Relaxed structures: R-3m Sb2Te3(0001) on Fm-3m Mg2Ge(111)

1 cell of Sb2Te3(0001) on 1 of Mg2Ge(111), with [2-1-10] along [10-1]; the film is strained by +4.7% and +4.7% in the plane and −7.0% along its normal. The learned potential PET-MAD placed the film on the substrate, for up to three pairs of terminations. DFT then relaxed up to 6 Å on each side of the interface, with the rest of the substrate held and the rest of the film rigid, and the same atoms of each slab alone.

The interface (7 Ge, 14 Mg, 6 Sb and 9 Te atoms), relaxed in r2SCAN+rVV10:
36
Lattice="4.4848 0 0 -2.2424 3.884 0 0 0 67.2" pbc="T T F"
Mg -0.001 2.59 7.208
Ge 2.241 3.884 7.911
Mg 2.243 1.295 8.909
Mg 0.001 0 10.708
Ge 2.243 1.295 11.649
Mg 0 2.589 12.548
Mg 2.242 1.295 14.379
Ge 0 2.589 15.295
Mg 0 0 16.21
Mg 0 2.589 18.041
Ge 0 0 18.957
Mg 2.242 1.295 19.872
Mg 0 0 21.703
Ge 2.242 1.295 22.618
Mg 0 2.589 23.534
Mg 2.242 1.295 25.365
Ge 0.005 2.586 26.27
Mg -2.234 3.879 27.241
Mg -0.007 2.593 29.067
Ge -2.241 3.883 29.978
Mg 2.258 1.286 30.882
Te 2.244 1.271 33.749
Sb -0.013 2.571 35.358
Te 2.242 3.864 37.154
Sb 2.236 1.274 39.104
Te -0.006 2.571 40.704
Te 2.237 3.866 43.414
Sb 2.237 1.275 45.016
Te -0.006 2.571 46.886
Sb 2.237 3.864 48.759
Te 2.237 1.276 50.36
Te -0.005 2.572 53.069
Sb 2.237 3.864 54.671
Te 2.235 1.277 56.548
Sb -0.006 2.569 58.447
Te 2.238 3.868 60.041

The strained slab of R-3m Sb2Te3(0001) alone (6 Sb and 9 Te atoms), relaxed in r2SCAN+rVV10:
15
Lattice="4.4848 0 0 -2.2424 3.884 0 0 0 40.32" pbc="T T F"
Te 2.242 1.272 7.004
Sb -0.002 2.569 8.599
Te 2.24 3.864 10.498
Sb 2.239 1.271 12.379
Te -0.003 2.568 13.979
Te 2.24 3.864 16.689
Sb 2.24 1.272 18.291
Te -0.003 2.569 20.161
Sb 2.239 3.861 22.034
Te 2.239 1.273 23.635
Te -0.003 2.569 26.344
Sb 2.24 3.861 27.946
Te 2.238 1.274 29.823
Sb -0.003 2.567 31.722
Te 2.241 3.865 33.316
